Relaxed surfaces of YTa3N6 (P21/m)

Miller indices refer to the conventional cell with roughly a = 8.2 Å, b = 3.1 Å, c = 8.4 Å, beta = 90.5°. A slab's termination, or an adsorbate's site, needn't be the most stable one. Unless it was free, the lattice is the bulk crystal's, which may come from another functional.

A (10-1) slab (24 N, 12 Ta and 4 Y atoms), relaxed in r2SCAN:
40
Lattice="3.0922 0 0 0 11.6297 0 0 0 26.8867" pbc="T T F"
N 0.77 6.092 7.521
N 2.316 9.001 7.955
N 0.77 2.869 8.272
Y 2.316 4.911 8.527
Ta 0.77 7.71 8.455
Ta 2.316 1.719 8.775
N 0.77 0.169 8.962
Ta 2.316 10.282 9.412
N 2.316 6.878 9.723
N 0.77 9.312 10.273
N 2.316 2.129 10.644
N 0.77 4.52 11.048
Y 0.77 6.89 11.413
N 2.316 11.173 11.511
Ta 0.77 1.058 11.724
Ta 2.316 3.996 12.157
N 2.316 8.486 12.431
Ta 0.77 9.878 12.485
N 2.316 1.992 12.977
N 2.316 5.921 13.131
N 0.77 11.545 13.692
N 0.77 3.845 13.846
Ta 2.316 7.589 14.338
N 0.77 8.981 14.393
Ta 0.77 1.841 14.667
Ta 2.316 4.779 15.099
N 0.77 6.294 15.312
Y 2.316 10.576 15.41
N 2.316 1.316 15.775
N 0.77 3.708 16.18
N 2.316 8.155 16.55
N 0.77 10.588 17.1
Ta 0.77 7.184 17.411
N 2.316 5.668 17.861
Ta 0.77 4.118 18.048
Y 0.77 0.926 18.297
Ta 2.316 9.757 18.368
N 2.316 2.968 18.551
N 0.77 8.465 18.868
N 2.316 11.374 19.303

A (101) slab (24 N, 12 Ta and 4 Y atoms), relaxed in r2SCAN with the first 16 atoms held:
40
Lattice="3.0922 0 0 0 11.915 0 0 0 26.473" pbc="T T F"
Ta 2.319 4.862 11.427
Y 2.319 10.806 11.438
N 0.773 0.741 11.48
Ta 0.773 7.958 12.075
Ta 2.319 1.882 12.221
N 0.773 3.443 12.266
N 0.773 5.732 12.673
N 0.773 9.966 13.009
N 2.319 7.977 13.464
N 2.319 0.296 13.8
N 2.319 2.585 14.207
Ta 0.773 4.146 14.252
Ta 2.319 9.985 14.398
Ta 0.773 1.166 15.046
N 2.319 5.288 14.993
Y 0.773 7.137 15.035
N 0.773 3.121 7.778
N 2.319 6.022 8.049
N 2.319 8.592 8.348
Ta 2.319 4.008 8.568
Ta 0.773 9.866 8.728
N 2.319 11.35 8.929
Ta 0.773 6.877 9.001
Y 0.773 1.293 9.22
N 0.773 5.043 9.943
N 2.319 2.755 10.181
N 0.773 9.337 10.533
N 2.319 7.049 10.804
N 0.773 10.895 15.669
N 2.319 8.606 15.94
N 0.773 3.273 16.292
N 2.319 0.986 16.53
Y 2.319 4.736 17.253
N 0.773 6.593 17.544
Ta 2.319 11.066 17.472
Ta 2.319 8.077 17.745
Ta 0.773 2.02 17.905
N 0.773 9.352 18.125
N 0.773 0.006 18.424
N 2.319 2.907 18.695

A (102) slab (36 N, 18 Ta and 6 Y atoms), relaxed in r2SCAN with the first 24 atoms held:
60
Lattice="3.0922 0 0 0 18.7273 0 0 0 27.4489" pbc="T T F"
N 2.319 6.955 11.405
Ta 2.319 17.96 11.43
N 0.773 0.446 12.345
Ta 0.773 8.169 12.319
N 2.319 2.826 12.4
Ta 2.319 5.025 12.664
N 0.773 16.871 12.669
N 0.773 14.058 12.761
N 0.773 10.431 12.884
Ta 2.319 15.373 13.11
Y 2.319 12.287 13.295
N 0.773 6.353 13.543
N 2.319 8.45 13.905
Y 0.773 2.515 14.154
Ta 0.773 18.157 14.339
N 2.319 4.371 14.565
N 2.319 0.744 14.688
Ta 0.773 9.777 14.785
N 2.319 16.658 14.78
N 0.773 11.976 15.049
Ta 2.319 6.634 15.13
N 2.319 14.356 15.104
N 0.773 7.847 16.044
Ta 0.773 15.57 16.019
N 2.319 18.568 7.857
N 0.773 15.428 8.382
Ta 0.773 0.739 8.724
Ta 2.319 16.515 8.876
N 0.773 6.625 8.991
N 0.773 2.883 9.136
N 0.773 9.373 9.142
Y 2.319 4.826 9.441
Ta 2.319 7.941 9.527
N 0.773 17.761 9.926
N 2.319 1.065 10.325
Y 0.773 14.029 10.328
N 2.319 12.049 10.589
Ta 0.773 10.617 10.668
N 2.319 15.649 10.773
Ta 0.773 2.373 11.094
N 2.319 9.234 11.21
N 0.773 4.581 11.289
N 0.773 5.568 16.239
N 2.319 10.221 16.16
Ta 2.319 12.429 16.355
N 0.773 17.881 16.676
Ta 2.319 4.185 16.781
N 0.773 2.753 16.86
Y 2.319 0.773 17.121
N 0.773 13.737 17.124
N 2.319 15.768 17.523
Ta 0.773 6.861 17.922
Y 0.773 9.976 18.008
N 2.319 5.429 18.307
N 2.319 11.92 18.313
N 2.319 8.177 18.458
Ta 0.773 17.014 18.573
Ta 2.319 14.063 18.725
N 2.319 18.101 19.067
N 0.773 14.962 19.592

A (211) slab (60 N, 30 Ta and 10 Y atoms), relaxed in r2SCAN:
100
Lattice="8.928 0 0 -1.9539 10.1435 0 0 0 27.3661" pbc="T T F"
N 1.943 9.731 7.689
Y 3.054 1.715 7.981
N 4.716 8.249 8.002
N 1.04 3.515 8.254
N 1.758 6.724 8.486
Ta 0.29 5.545 8.578
N 4.007 4.925 8.671
N -0.969 7.158 8.749
Ta 3.597 10.031 8.778
Ta 0.757 8.595 8.885
N -0.806 9.882 8.9
N 7.559 0.479 9.101
N 4.988 1.87 9.129
Ta 6.271 8.649 9.144
Ta 3.904 6.712 9.156
Ta 0.203 1.817 9.308
N 7.825 3.191 9.676
Y 5.759 4.041 9.731
N 2.245 1.82 10.042
N 5.755 6.637 10.137
Y 2.327 4.143 10.182
N 1.868 9.837 10.238
N 4.185 8.973 10.354
N 0.222 5.358 10.503
Ta -1.286 6.743 10.938
N 0.511 8.106 10.947
N 2.933 6.531 11.029
Ta 4.338 1.652 11.062
N 6.915 8.868 11.212
Ta -0.207 10.128 11.206
N 0.023 1.33 11.384
N 4.12 3.634 11.508
Ta 7.164 0.101 11.585
Ta 8.212 3.427 11.592
Ta 2.623 8.422 11.596
N 6.404 2.065 11.729
N 6.888 4.928 11.877
N 1.189 3.574 12.295
Y 4.746 5.84 12.285
N 5.083 0.31 12.527
N 2.736 1.406 12.569
Y 1.174 5.929 12.622
N 4.702 8.241 12.714
N -0.98 6.94 12.992
N -0.505 9.755 13.31
Ta 3.279 3.362 13.412
Ta 6.554 8.384 13.393
Ta 0.71 1.649 13.501
N 1.816 8.164 13.491
N 7.83 0.367 13.595
N 7.884 2.991 13.771
Ta 6.076 1.709 13.866
N 3.016 5.338 13.875
Ta 7.206 5.117 13.973
Ta 1.553 10.14 13.954
N 5.338 3.747 14.056
N 5.812 6.562 14.375
N 0.13 5.261 14.652
Y 3.658 7.572 14.744
N 4.05 1.952 14.797
N 1.703 3.048 14.839
Y 0.086 7.662 15.081
N 3.643 9.928 15.071
N 6.872 8.574 15.49
N 0.382 1.293 15.637
Ta -0.378 3.257 15.781
Ta 2.209 5.079 15.77
Ta 5.548 10.075 15.774
N 0.712 9.867 15.858
N 6.763 2.028 15.982
Ta 5.039 3.373 16.16
N 6.845 4.634 16.154
Ta 2.448 1.706 16.304
N 1.899 6.971 16.337
N 4.321 5.396 16.419
Ta 6.118 6.758 16.428
N 4.61 8.143 16.863
N 0.647 4.529 17.012
N 2.964 3.665 17.128
N -0.923 6.864 17.229
Y 2.505 9.359 17.184
N 4.541 1.538 17.324
Y -0.927 9.461 17.635
N 7.889 0.167 17.69
Ta 6.583 1.541 18.058
N 1.798 1.488 18.238
Ta 7.489 4.853 18.222
Ta 0.928 6.79 18.21
N 8.155 2.879 18.265
N 5.638 3.62 18.466
Ta 4.075 4.907 18.482
Ta 1.235 3.471 18.588
N 5.801 6.344 18.617
N 0.825 8.576 18.695
Ta 4.542 7.956 18.788
N 3.074 6.778 18.88
N 3.792 9.986 19.112
Y 3.732 1.643 19.385
N 0.116 5.252 19.364
N 2.889 3.77 19.677

A (11-1) slab (48 N, 24 Ta and 8 Y atoms), relaxed in r2SCAN:
80
Lattice="8.8331 0 0 -1.2726 8.8368 0 0 0 25.9604" pbc="T T F"
N 4.036 0.027 7.706
N 7.651 0.481 7.906
N 5.677 2.493 7.881
N 1.473 1.785 8.011
Ta 6.342 4.348 8.016
N 7.592 5.978 7.965
N 4.662 5.066 8.443
Y 3.387 3.144 8.464
Ta 5.744 0.625 8.66
Y 3.017 6.687 8.76
Ta 7.039 7.68 8.853
Ta 2.529 0.297 8.957
Ta -0.142 1.878 8.974
N 1.738 4.725 9.1
N 0.696 7.297 9.348
N 5.165 7.518 9.388
Ta 0.079 5.403 9.709
N 7.069 4.172 9.774
N 0.222 0.37 10.118
N 2.918 8.789 10.13
N 2.631 1.886 10.414
N 6.454 1.385 10.534
Ta 5.298 5.45 10.524
N 0.065 2.955 10.757
N 4.683 3.444 10.788
N 6.953 6.747 10.843
N 3.605 6.074 11.243
Y 2.385 4.049 11.344
Ta 4.503 1.511 11.389
Ta 7.033 3.098 11.636
Ta 6.103 8.594 11.631
Ta 1.172 1.277 11.828
N 0.602 5.607 11.762
Y 1.918 7.58 11.764
N 5.995 5.035 12.439
N -0.33 8.202 12.439
N 4.247 8.576 12.499
N 7.92 1.374 12.735
Ta 7.775 6.228 12.662
N 3.04 0.878 12.774
N 5.416 2.331 13.226
N 1.463 2.827 13.186
Ta 4.288 6.313 13.298
N 7.816 3.966 13.461
N 3.561 4.34 13.521
N 6.069 7.507 13.521
Ta 3.331 2.428 14.133
Y 1.312 4.962 14.196
N 2.629 6.934 14.198
Ta 6.303 0.607 14.324
Ta 5.961 3.947 14.329
Ta 0 2.193 14.571
Y 0.846 8.492 14.616
N -0.374 6.468 14.718
N 5.111 5.794 15.118
N 8.653 0.26 15.172
N 4.438 0.75 15.204
N 6.882 2.32 15.426
Ta 6.765 7.092 15.436
N 1.872 1.818 15.547
N 4.281 3.335 15.843
N 0.313 3.753 15.831
N 4.995 8.37 16.187
Ta 3.152 7.138 16.252
N 6.899 5.024 16.573
N 2.535 5.245 16.613
N 1.492 7.817 16.861
Ta 4.645 1.826 16.986
Ta 1.974 3.408 17.004
Ta 5.025 4.861 17.108
Y 0.213 5.854 17.201
Ta 7.592 3.08 17.3
Y 1.116 0.561 17.496
N 7.402 7.475 17.517
N 3.03 1.92 17.949
Ta 5.721 8.194 17.945
N 4.472 6.563 17.995
N 7.659 1.211 18.08
N 5.685 3.224 18.054
N 0.467 3.678 18.254

A (110) slab (48 N, 24 Ta and 8 Y atoms), relaxed in r2SCAN:
80
Lattice="8.3754 0 0 0.2005 8.8308 0 0 0 26.3435" pbc="T T F"
N 0.44 3.865 7.559
N 4.13 4.781 7.672
N 5.822 1.279 7.794
Y 5.929 3.606 7.778
N 0.134 0.253 7.96
N 6.879 6.279 7.966
N 3.428 8.393 8.222
Ta 3.743 6.456 8.479
Ta 7.054 8.153 8.478
Ta 0.297 2.127 8.565
N 1.855 6.364 8.627
Ta 8.455 5.342 8.734
N 2.146 1.825 8.773
Ta 4.306 1.058 8.96
Y 2.722 3.902 9.334
Ta 1.747 8.517 9.457
N 7.463 3.651 9.671
N 5.668 8.586 9.947
N 4.637 2.88 9.953
N 8.163 7.652 10.05
N 4.05 5.987 10.42
N 0.276 1.257 10.611
N 0.924 5.093 10.722
N 3.227 0.625 10.94
Y 5.865 4.651 10.992
Ta 6.893 0.273 11.345
Ta 0.165 3.254 11.481
N 1.999 7.664 11.452
Ta 4.335 7.652 11.529
N 2.155 2.952 11.586
N 6.383 6.87 11.843
Ta 4.319 2.187 11.88
Ta 8.405 6.546 11.865
N 6.547 2.225 11.983
Ta 1.624 0.779 12.322
Y 2.661 5.167 12.38
N 7.602 4.723 12.645
N 5.2 0.452 12.702
N 4.6 4.004 12.914
N 8.229 8.656 12.895
N 0.347 2.341 13.448
N 3.976 6.993 13.429
N 3.175 1.714 13.642
N 0.973 6.273 13.698
Ta 6.751 1.386 14.022
Y 5.914 5.83 13.964
N 2.029 8.771 14.361
N 2.192 4.126 14.501
Ta 0.171 4.451 14.479
Ta 4.257 8.81 14.464
Ta 4.241 3.344 14.815
N 6.42 8.044 14.757
N 6.576 3.333 14.892
Ta 8.411 7.742 14.863
Ta 1.483 1.892 14.999
N 5.148 1.54 15.404
Y 2.711 6.345 15.351
N 7.652 5.904 15.621
N 8.1 0.909 15.733
N 4.526 5.009 15.923
N 0.413 3.344 16.294
N 2.908 2.41 16.396
N 3.939 8.116 16.39
N 1.113 7.345 16.672
Ta 6.829 2.479 16.887
Y 5.854 7.094 17.009
Ta 4.07 1.107 17.384
N 6.229 0.341 17.571
Ta 8.496 5.655 17.61
N 6.721 4.632 17.717
Ta 8.078 0.038 17.778
Ta 1.522 2.843 17.866
Ta 4.833 4.541 17.865
N 5.148 2.604 18.122
N 8.241 1.912 18.383
N 1.697 4.717 18.378
N 2.553 0.886 18.55
Y 2.647 7.39 18.566
N 4.446 6.215 18.671
N 8.136 7.131 18.785

A (310) slab (60 N, 30 Ta and 10 Y atoms), relaxed in r2SCAN:
100
Lattice="8.3754 0 0 0.2005 12.4289 0 0 0 24.59" pbc="T T F"
N 2.987 10.839 7.132
Y 2.394 5.594 7.627
N 3.905 7.826 7.699
N 1.969 3.41 7.815
Ta 4.465 9.658 7.783
N 0.3 1.224 7.904
N 7.898 5.222 7.916
Ta 8.408 3.317 8.007
N 1.055 7.581 8.004
Ta 1.703 11.993 7.964
N 6.383 8.976 8.061
N 5.545 11.926 8.098
N 6.362 2.563 8.323
Y 5.819 6.707 8.297
N 3.123 1.123 8.468
N 8.376 11.111 8.526
Ta 4.297 2.771 8.631
N 4.422 4.817 8.557
Ta 8.294 8.937 8.616
Ta 6.851 0.501 8.788
Ta 8.413 5.768 9.735
Y 2.667 7.907 9.671
N 4.033 9.981 9.699
Ta 4.336 12.081 9.651
Ta 1.642 1.797 9.844
N 2.004 5.625 9.941
N 2.11 12.063 9.918
N 0.28 3.499 9.981
N 7.541 7.561 10.027
N 5.184 1.596 10.154
N 0.976 9.407 10.348
N 3.222 3.169 10.406
N 6.446 11.498 10.482
N 8.037 1.079 10.57
N 6.536 4.951 10.615
Ta 4.376 5.083 10.585
N 4.63 7.031 10.59
Y 5.894 9.061 10.678
Ta 8.405 11.247 10.692
Ta 6.753 2.828 10.837
Ta 1.597 4.146 11.756
Y 2.712 10.27 11.756
Ta 4.059 1.856 11.937
N 1.86 1.964 11.918
Ta 0.2 8.058 11.857
N 3.987 12.335 11.9
N 0.314 5.851 12.053
N 2.168 7.831 12.064
N 7.6 9.873 12.138
N 5.184 3.831 12.171
N 3.191 5.4 12.419
N 6.207 1.401 12.526
N 8.062 3.381 12.537
N 0.976 11.787 12.452
Ta 8.175 1.174 12.733
N 6.516 7.267 12.672
Ta 4.317 7.376 12.653
N 4.588 9.325 12.69
Ta 6.778 5.086 12.834
Y 5.863 11.39 12.834
Ta 1.622 6.404 13.753
Y 2.481 0.171 13.912
Ta 0.171 10.414 13.898
N 3.745 2.2 14
Ta 4 4.149 14.005
N 1.84 4.281 13.975
N 0.338 8.153 14.02
N 2.13 10.163 14.108
N 5.153 6.063 14.184
N 7.6 12.253 14.242
N 3.191 7.636 14.436
N 0.834 1.671 14.563
N 6.371 3.607 14.649
N 8.096 5.733 14.609
Ta 6.734 7.435 14.746
N 6.466 9.598 14.672
Y 5.709 1.324 14.919
Ta 8.338 3.464 14.855
Ta 4.24 9.579 14.939
N 4.543 11.68 14.891
Ta 1.525 8.731 15.802
Ta 0.081 0.295 15.974
N 3.954 4.414 16.033
Ta 4.079 6.46 15.959
N 5.253 8.109 16.122
N 0.2 10.549 16.064
Y 2.556 2.525 16.293
N 2.013 6.668 16.267
N 1.992 0.256 16.529
N 3.03 9.735 16.492
N 7.32 1.651 16.586
Ta 8.342 5.915 16.583
Ta 6.873 9.667 16.626
N 0.477 4.01 16.674
N 8.075 8.007 16.686
N 6.407 5.821 16.775
Ta 4.111 12.003 16.807
N 4.471 1.406 16.891
Y 5.981 3.638 16.963
N 5.589 10.822 17.458

A (21-1) slab (60 N, 30 Ta and 10 Y atoms), relaxed in r2SCAN:
100
Lattice="8.928 0 0 2.3301 10.0638 0 0 0 27.7736" pbc="T T F"
N 1.776 5.761 7.626
N 9.098 3.105 8.013
Ta 2.362 7.445 8.519
N 4.802 8.304 8.529
Y 2.79 3.202 8.704
Ta 9.258 5.03 8.707
N 7.307 5.612 8.83
N 1.84 0.973 9.005
N 4.505 1.734 8.963
Y 6.415 3.366 8.956
N 4.645 4.89 9.03
N 10.974 9.475 8.978
Ta 5.864 10.021 8.996
Ta 5.62 6.531 9.23
Ta 8.901 1.599 9.309
N 9.604 7.285 9.473
N 7.367 8.814 9.747
N 6.927 1.209 9.881
N 3.203 7.162 10.219
Ta 9.285 9.266 10.185
N 8.436 3.474 10.341
N 1.71 4.799 10.267
Ta 3.606 9.235 10.605
N 3.265 0.007 11.008
Ta 4.801 1.709 11.086
N 2.921 2.692 11.197
Y 3.878 4.903 11.239
N 5.758 6.617 11.249
Ta 10.294 6.612 11.286
N 0.617 1.133 11.397
N 5.696 3.397 11.466
Y 7.44 5.006 11.626
Ta 6.787 8.303 11.648
Ta 0.997 3.28 11.655
N 10.648 8.909 11.675
N 8.432 7.266 11.82
N 5.895 0.149 12.062
N 4.172 8.887 12.536
N 9.572 5.118 12.609
Ta 7.816 0.798 12.684
Ta 2.325 0.85 12.831
N 2.81 6.514 12.768
N 8.073 2.812 12.949
N 4.306 1.667 13.24
Ta 5.798 3.302 13.618
N 3.949 4.319 13.643
N 1.708 2.796 13.744
Y 4.935 6.677 13.657
Ta 2.386 8.375 13.693
N 6.731 8.302 13.8
N 0.434 0.509 14.029
N 6.669 5.066 13.973
Ta 2.087 4.993 14.081
Y 8.465 6.691 14.116
N 9.451 9.05 14.13
Ta 5.272 0.003 14.156
N 6.764 1.637 14.534
N 2.997 0.493 14.824
Ta 8.745 2.455 14.943
N 1.662 6.854 15.005
Ta 3.254 2.506 15.09
N 9.228 4.481 15.237
N 3.828 8.25 15.165
N 5.175 3.155 15.712
N 4.968 6.103 15.954
Ta 1.145 0.024 16.118
N 2.752 4.459 16.098
Ta 6.613 5.066 16.126
Y 5.96 8.363 16.148
N 7.704 9.971 16.307
N 1.525 2.171 16.376
Ta 3.106 6.757 16.488
N 7.642 6.751 16.525
Y 9.522 8.465 16.535
N 8.149 0.612 16.577
Ta 6.269 1.596 16.688
N 7.805 3.298 16.765
Ta 9.794 4.134 17.169
N 4.964 9.894 17.433
N 2.762 8.569 17.507
Ta 4.116 4.102 17.588
N 10.197 6.206 17.555
N 4.143 2.096 17.893
N 6.033 4.554 18.027
N 3.796 6.083 18.301
Ta 2.169 1.705 18.464
Ta 7.78 6.837 18.544
N 8.755 8.479 18.743
N 6.565 1.571 18.811
N 9.23 2.332 18.769
Ta 7.536 3.347 18.777
N 2.426 3.893 18.795
Y 6.985 10.002 18.818
N 6.093 7.756 18.943
Y 8.28 0.103 19.07
Ta 4.142 8.338 19.066
N 8.598 5.064 19.245
Ta 2.11 5.923 19.254
N 1.972 0.199 19.761
N 2.696 7.607 20.148
